Relaxed point defects in TeSr2Be2O3 (R32)

Each is one defect in a periodic cell, named by the atoms that it adds and removes. Nearby atoms may have rearranged, and its site needn't be the most stable one. Unless it was free, the lattice is the bulk crystal's, which may come from another functional.

Be in place of one O atom (Be13O17Sr12Te6, charge -3, atomic moments summing to 0.5 μB), loosely relaxed in r2SCAN:
48
Lattice="-9.744 0 0 -4.872 -5.6257 -7.3349 -2.436 -7.0322 7.3349" pbc="T T T"
Te -9.672 -5.639 -7.224
Te -14.588 -5.674 -7.097
Sr -7.253 -7.142 -5.318
Sr -12.111 -7.034 -5.282
Be -9.695 -5.608 -3.677
O -10.584 -4.338 -3.728
O -8.208 -8.696 -3.638
Be -9.731 -8.484 -3.575
Be -14.589 -8.431 -3.578
O -10.323 -7.033 -3.552
Be -4.836 -5.605 -3.632
O -8.153 -5.509 -3.609
O -13.038 -5.446 -3.551
O -5.732 -4.348 -3.62
Be -12.114 -4.201 -3.595
Be -7.276 -4.242 -3.624
O -13.048 -8.554 -3.547
O -5.471 -7.01 -3.541
Sr -9.662 -2.61 -2.003
Sr -4.784 -2.801 -1.859
Sr -7.353 -7.136 -1.839
Sr -12.203 -7.013 -1.682
Te -11.897 -4.015 -0.164
Te -14.72 -8.621 -0.078
Te -9.752 -8.579 -0.082
Te -7.351 -4.026 -0.136
Be -12.475 -5.788 1.417
Sr -12.211 -9.573 1.836
Sr -5.486 -5.832 1.826
Sr -7.339 -9.743 1.932
Sr -9.632 -5.73 1.861
Be -12.149 -6.842 3.356
O -10.604 -4.03 3.533
O -10.36 -9.88 3.554
Be -2.405 -4.37 3.553
O -5.448 -9.826 3.668
Be -9.74 -8.474 3.661
Be -4.877 -8.396 3.694
O -13.127 -8.09 3.705
O -10.643 -7.257 3.686
O -5.795 -4.087 3.68
O -8.229 -8.314 3.838
O -5.843 -7.217 3.839
Be -7.375 -7.032 3.843
O -7.971 -5.61 3.825
Be -7.328 -4.211 3.799
Sr -4.703 -5.662 5.388
Sr -9.968 -5.648 5.399

Be in place of one Te atom (Be13O18Sr12Te5, charge +2), loosely relaxed in r2SCAN:
48
Lattice="-9.744 0 0 -4.872 -5.6257 -7.3349 -2.436 -7.0322 7.3349" pbc="T T T"
Sr -12.035 -7.104 -5.38
Sr -7.46 -7.133 -5.32
O -5.524 -7.029 -3.807
Be -4.886 -5.627 -3.828
O -13.096 -5.489 -3.818
O -10.673 -4.412 -3.758
O -5.772 -4.368 -3.831
O -13.096 -8.588 -3.673
Be -14.632 -8.433 -3.7
O -10.34 -7.041 -3.652
Be -9.738 -5.63 -3.727
Be -12.205 -4.233 -3.711
Be -7.301 -4.212 -3.699
O -3.071 -2.823 -3.659
O -8.214 -8.63 -3.567
Be -9.736 -8.45 -3.59
O -8.216 -5.454 -3.631
Sr -9.73 -3.008 -2.005
Sr -12.203 -7.014 -1.915
Sr -7.293 -7.018 -1.882
Sr -4.885 -2.836 -1.913
Te -14.626 -8.471 -0.015
Te -9.733 -8.485 -0.027
Te -7.334 -4.186 0.001
Te -2.429 -4.191 -0.01
Sr -12.183 -9.815 1.9
Sr -9.77 -5.661 1.892
Sr -4.854 -5.632 1.868
Sr -7.296 -9.653 1.975
Be -7.317 -4.196 3.532
O -10.369 -9.838 3.635
O -5.777 -7.209 3.596
O -7.905 -5.614 3.61
O -10.65 -4.068 3.623
O -5.788 -4.034 3.556
Be -4.864 -8.454 3.673
Be -9.758 -8.429 3.687
O -8.226 -8.252 3.717
Be -7.301 -7.028 3.683
Be -2.433 -4.248 3.698
O -13.079 -8.296 3.82
O -10.654 -7.177 3.805
Be -12.187 -7.041 3.814
O -3.085 -5.643 3.796
Sr -9.6 -5.517 5.334
Sr -5.042 -5.543 5.307
Te -7.277 -7.042 7.313
Be -2.535 -7.048 7.273

Be in place of one Te atom (Be13O18Sr12Te5, charge -2, atomic moments summing to 0.6 μB), loosely relaxed in r2SCAN:
48
Lattice="-9.744 0 0 -4.872 -5.6257 -7.3349 -2.436 -7.0322 7.3349" pbc="T T T"
Sr -12.316 -6.998 -5.531
Sr -7.173 -6.997 -5.512
O -13.086 -8.605 -3.698
O -8.227 -8.591 -3.72
Be -9.762 -8.434 -3.665
O -10.397 -7.03 -3.684
Be -9.748 -5.633 -3.721
Be -4.874 -5.624 -3.71
O -13.083 -5.457 -3.66
O -8.209 -5.485 -3.692
O -5.785 -4.379 -3.658
O -7.939 -2.814 -3.653
Be -14.615 -8.439 -3.627
O -5.493 -7.03 -3.573
O -10.64 -4.372 -3.649
Be -12.171 -4.214 -3.629
Be -7.319 -4.228 -3.623
Sr -12.2 -7.045 -1.952
Sr -4.872 -2.799 -1.965
Sr -7.33 -7.086 -1.928
Sr -9.745 -2.695 -1.82
Te -14.585 -8.417 0.009
Te -9.8 -8.375 0.005
Te -7.264 -4.287 -0.039
Te -2.486 -4.245 -0.038
Sr -7.317 -9.974 1.789
Sr -12.179 -9.858 1.945
Sr -9.761 -5.581 1.917
Sr -4.888 -5.638 1.922
O -5.505 -9.846 3.629
Be -9.736 -8.441 3.596
Be -4.881 -8.437 3.606
O -13.089 -8.281 3.632
O -8.203 -8.294 3.627
O -10.645 -7.195 3.605
O -7.957 -5.632 3.645
O -3.061 -5.626 3.564
Be -7.311 -4.233 3.63
Be -2.451 -4.212 3.593
O -5.776 -7.187 3.69
Be -12.179 -7.033 3.681
Be -7.315 -7.033 3.698
O -5.777 -4.071 3.68
O -10.665 -4.047 3.665
Sr -9.88 -5.676 5.481
Sr -4.736 -5.657 5.481
Te -7.31 -7.031 7.322
Be -2.442 -7.036 7.324

Be in place of one Te atom (Be13O18Sr12Te5, charge -4), loosely relaxed in r2SCAN:
48
Lattice="-9.744 0 0 -4.872 -5.6257 -7.3349 -2.436 -7.0322 7.3349" pbc="T T T"
Sr -12.356 -6.931 -5.579
Sr -7.115 -6.938 -5.577
O -13.087 -8.606 -3.713
O -8.224 -8.58 -3.72
Be -9.76 -8.43 -3.671
O -10.397 -7.026 -3.675
Be -9.751 -5.628 -3.722
Be -4.87 -5.623 -3.71
O -8.213 -5.478 -3.679
O -10.638 -4.363 -3.677
Be -14.616 -8.444 -3.624
O -13.078 -5.457 -3.597
Be -12.171 -4.214 -3.622
Be -7.315 -4.223 -3.616
O -5.487 -7.036 -3.549
O -5.784 -4.381 -3.549
Sr -12.223 -7.053 -1.96
Sr -7.315 -7.089 -1.937
Sr -4.86 -2.77 -1.948
Sr -9.757 -2.605 -1.778
Te -14.587 -8.417 -0.008
Te -9.781 -8.325 -0.02
Te -7.266 -4.308 -0.009
Te -2.495 -4.274 -0.021
Sr -7.346 -10.075 1.779
Sr -12.153 -9.882 1.89
Sr -4.88 -5.67 1.937
Sr -9.768 -5.543 1.912
O -13.088 -8.289 3.52
O -10.644 -7.19 3.522
Be -9.735 -8.434 3.6
Be -4.877 -8.446 3.597
O -8.201 -8.292 3.634
O -7.948 -5.635 3.624
O -3.06 -5.621 3.558
Be -7.31 -4.232 3.622
Be -2.457 -4.207 3.596
O -10.371 -9.841 3.666
O -5.51 -9.849 3.652
O -5.773 -7.195 3.703
Be -12.182 -7.039 3.697
Be -7.311 -7.036 3.698
O -5.779 -4.065 3.681
O -10.67 -4.048 3.678
Sr -9.951 -5.76 5.523
Sr -4.692 -5.723 5.544
Te -7.314 -7.024 7.325
Be -2.45 -7.04 7.323

Be in place of one Te atom (Be13O18Sr12Te5, charge +1, atomic moments summing to 0.3 μB), loosely relaxed in r2SCAN:
48
Lattice="-9.744 0 0 -4.872 -5.6257 -7.3349 -2.436 -7.0322 7.3349" pbc="T T T"
Sr -12.114 -7.114 -5.432
Sr -7.369 -7.113 -5.396
Be -4.879 -5.626 -3.804
O -13.09 -5.476 -3.819
O -5.779 -4.377 -3.824
O -13.094 -8.598 -3.677
Be -14.626 -8.431 -3.668
O -10.37 -7.039 -3.696
O -5.514 -7.026 -3.732
Be -9.742 -5.633 -3.739
O -8.211 -5.475 -3.68
O -10.659 -4.395 -3.699
Be -12.192 -4.224 -3.7
Be -7.311 -4.221 -3.69
O -7.941 -2.813 -3.668
O -8.223 -8.615 -3.634
Be -9.751 -8.444 -3.625
Sr -4.893 -2.836 -1.962
Sr -12.199 -6.998 -1.942
Sr -7.307 -7.025 -1.905
Sr -9.736 -2.927 -1.919
Te -14.606 -8.43 -0.013
Te -9.774 -8.431 -0.019
Te -7.304 -4.245 -0.009
Te -2.453 -4.223 -0.023
Sr -12.19 -9.818 1.945
Sr -7.306 -9.724 1.895
Sr -9.761 -5.66 1.905
Sr -4.863 -5.644 1.902
O -5.507 -9.847 3.641
Be -7.318 -4.217 3.59
Be -2.441 -4.233 3.642
O -10.656 -4.056 3.632
O -5.788 -4.055 3.621
Be -9.752 -8.437 3.667
Be -4.872 -8.442 3.666
O -8.219 -8.272 3.67
O -5.778 -7.193 3.657
Be -7.309 -7.029 3.706
O -7.938 -5.622 3.652
O -3.071 -5.636 3.713
O -13.084 -8.288 3.799
O -10.652 -7.186 3.78
Be -12.185 -7.039 3.776
Sr -4.927 -5.561 5.376
Sr -9.678 -5.534 5.392
Te -7.305 -7.037 7.316
Be -2.44 -7.034 7.321

Be in place of one Te atom (Be13O18Sr12Te5, charge -1, atomic moments summing to 0.3 μB), loosely relaxed in r2SCAN:
48
Lattice="-9.744 0 0 -4.872 -5.6257 -7.3349 -2.436 -7.0322 7.3349" pbc="T T T"
Sr -12.276 -6.983 -5.487
Sr -7.225 -6.991 -5.479
O -13.084 -8.6 -3.7
O -8.223 -8.591 -3.713
Be -9.759 -8.439 -3.655
O -10.397 -7.033 -3.702
Be -9.751 -5.632 -3.731
Be -4.878 -5.627 -3.708
O -8.215 -5.478 -3.698
O -10.647 -4.374 -3.665
Be -14.615 -8.447 -3.626
O -5.497 -7.038 -3.64
O -13.089 -5.461 -3.649
O -5.785 -4.381 -3.638
Be -12.179 -4.216 -3.629
Be -7.32 -4.225 -3.622
Sr -12.173 -7.052 -1.952
Sr -7.327 -7.046 -1.961
Sr -4.872 -2.794 -1.937
Sr -9.757 -2.712 -1.879
Te -9.758 -8.419 -0.02
Te -4.873 -8.43 -0.014
Te -7.295 -4.24 -0.018
Te -2.453 -4.242 -0.018
Sr -12.179 -9.857 1.925
Sr -7.312 -9.948 1.852
Sr -9.734 -5.605 1.931
Sr -4.891 -5.621 1.932
O -5.509 -9.845 3.648
Be -9.738 -8.447 3.591
Be -4.88 -8.439 3.607
O -13.089 -8.276 3.611
O -8.205 -8.297 3.639
O -10.648 -7.2 3.605
O -3.065 -5.622 3.62
Be -7.31 -4.229 3.625
Be -2.444 -4.212 3.593
O -10.381 -9.847 3.662
O -5.778 -7.188 3.679
Be -12.18 -7.031 3.679
Be -7.315 -7.037 3.702
O -7.952 -5.632 3.665
O -10.655 -4.062 3.667
O -5.775 -4.077 3.685
Sr -9.84 -5.675 5.449
Sr -4.787 -5.663 5.461
Be -12.185 -7.041 7.32
Te -7.315 -7.033 7.316

Be in place of one Te atom (Be13O18Sr12Te5, charge -3, atomic moments summing to 0.3 μB), loosely relaxed in r2SCAN:
48
Lattice="-9.744 0 0 -4.872 -5.6257 -7.3349 -2.436 -7.0322 7.3349" pbc="T T T"
Sr -12.36 -6.963 -5.569
Sr -7.142 -6.954 -5.519
O -13.086 -8.611 -3.717
O -8.226 -8.585 -3.714
Be -9.763 -8.43 -3.666
O -10.406 -7.028 -3.694
Be -9.753 -5.632 -3.727
Be -4.874 -5.622 -3.734
O -13.078 -5.455 -3.651
O -8.215 -5.483 -3.671
O -10.64 -4.366 -3.671
O -7.928 -2.814 -3.666
Be -14.615 -8.446 -3.629
O -5.783 -4.38 -3.56
Be -12.172 -4.21 -3.629
Be -7.316 -4.231 -3.607
O -5.483 -7.036 -3.546
Sr -12.213 -7.053 -1.986
Sr -7.318 -7.074 -1.944
Sr -4.88 -2.775 -1.943
Sr -9.736 -2.66 -1.823
Te -14.592 -8.447 0.011
Te -9.799 -8.34 -0.025
Te -7.248 -4.309 -0.012
Te -2.493 -4.25 -0.041
Sr -7.353 -10.022 1.815
Sr -12.147 -9.85 1.942
Sr -9.758 -5.558 1.914
Sr -4.883 -5.653 1.955
O -10.642 -7.192 3.518
O -5.515 -9.847 3.649
Be -9.735 -8.436 3.59
Be -4.882 -8.445 3.604
O -13.092 -8.286 3.582
O -8.202 -8.293 3.636
O -7.955 -5.636 3.634
O -3.06 -5.622 3.56
Be -7.306 -4.238 3.621
Be -2.452 -4.208 3.594
O -5.775 -7.192 3.704
Be -12.176 -7.037 3.708
Be -7.313 -7.034 3.703
O -10.664 -4.052 3.665
O -5.773 -4.074 3.684
Sr -9.918 -5.735 5.483
Sr -4.691 -5.678 5.519
Te -7.315 -7.018 7.321
Be -2.451 -7.043 7.319
